Relaxed structures: P-3m1 HfS2(0001) on R-3c Ga2O3(0001)

7 cells of HfS2(0001) on 4 of Ga2O3(0001), with [41-50] along [1-210]; the film is strained by +3.8% and +3.8% in the plane and −2.5% along its normal. The learned potential PET-MAD placed the film on the substrate, for up to three pairs of terminations. DFT then relaxed up to 6 Å on each side of the interface, with the rest of the substrate held and the rest of the film rigid, and the same atoms of each slab alone.

The strained slab of P-3m1 HfS2(0001) alone (28 Hf and 56 S atoms), relaxed in r2SCAN+rVV10:
84
Lattice="9.971 0 0 -4.9855 8.6351 0 0 0 33.6" pbc="T T F"
S 5.559 1.145 6.816
S -0.851 2.379 6.817
S 2.71 3.612 6.816
S 6.271 4.845 6.816
S -0.139 6.08 6.816
S 3.422 7.313 6.817
S -2.987 8.546 6.817
Hf 7.696 0.731 8.184
Hf 1.285 1.964 8.186
Hf 4.846 3.199 8.187
Hf -1.565 4.431 8.187
Hf 1.997 5.664 8.185
Hf 5.559 6.901 8.185
Hf -0.849 8.132 8.187
S -0.139 0.324 9.553
S 3.422 1.557 9.554
S 6.982 2.792 9.554
S 0.574 4.024 9.554
S 4.133 5.258 9.553
S -2.276 6.492 9.554
S 1.286 7.725 9.554
S 5.555 1.153 12.556
S -0.855 2.387 12.556
S 2.707 3.621 12.556
S 6.268 4.854 12.556
S -0.142 6.088 12.556
S 3.419 7.321 12.556
S -2.991 8.555 12.556
Hf 7.692 0.743 13.927
Hf 1.282 1.977 13.927
Hf 4.843 3.211 13.927
Hf -1.567 4.444 13.927
Hf 1.994 5.678 13.927
Hf 5.555 6.911 13.927
Hf -0.855 8.145 13.927
S -0.143 0.332 15.298
S 3.418 1.566 15.298
S 6.979 2.799 15.298
S 0.569 4.033 15.298
S 4.13 5.266 15.298
S -2.28 6.5 15.298
S 1.281 7.734 15.298
S 5.555 1.153 18.296
S -0.855 2.387 18.296
S 2.707 3.621 18.296
S 6.268 4.854 18.296
S -0.142 6.088 18.296
S 3.419 7.321 18.296
S -2.991 8.555 18.296
Hf 7.692 0.743 19.667
Hf 1.282 1.977 19.667
Hf 4.843 3.211 19.667
Hf -1.567 4.444 19.667
Hf 1.994 5.678 19.667
Hf 5.555 6.911 19.667
Hf -0.855 8.145 19.667
S -0.143 0.332 21.038
S 3.418 1.566 21.038
S 6.979 2.799 21.038
S 0.569 4.033 21.038
S 4.13 5.266 21.038
S -2.28 6.5 21.038
S 1.281 7.734 21.038
S 5.561 1.152 24.048
S -0.849 2.385 24.048
S 2.712 3.619 24.048
S 6.273 4.852 24.048
S -0.137 6.086 24.048
S 3.425 7.32 24.048
S -2.985 8.553 24.048
Hf 7.702 0.737 25.416
Hf 1.292 1.97 25.416
Hf 4.854 3.204 25.416
Hf -1.556 4.438 25.416
Hf 2.005 5.671 25.416
Hf 5.566 6.905 25.416
Hf -0.844 8.138 25.416
S -0.136 0.332 26.784
S 3.425 1.566 26.784
S 6.986 2.799 26.784
S 0.577 4.033 26.784
S 4.138 5.266 26.784
S -2.272 6.5 26.784
S 1.289 7.734 26.784
